Relaxed crystal structures

CaTl2As2 (R-3m), relaxed in r2SCAN+rVV10:
{"group": "R-3m", "cell": {"a": 4.263, "c": 26.65}, "sites": [["Ca", "3a", 0, 0, 0], ["Tl", "6c", 0, 0, 0.4465], ["As", "6c", 0, 0, 0.2677]]}

SrSn2As2 (R-3m), relaxed in r2SCAN+rVV10:
{"group": "R-3m", "cell": {"a": 4.161, "c": 27.621}, "sites": [["Sr", "3a", 0, 0, 0], ["Sn", "6c", 0, 0, 0.1272], ["As", "6c", 0, 0, 0.4088]]}
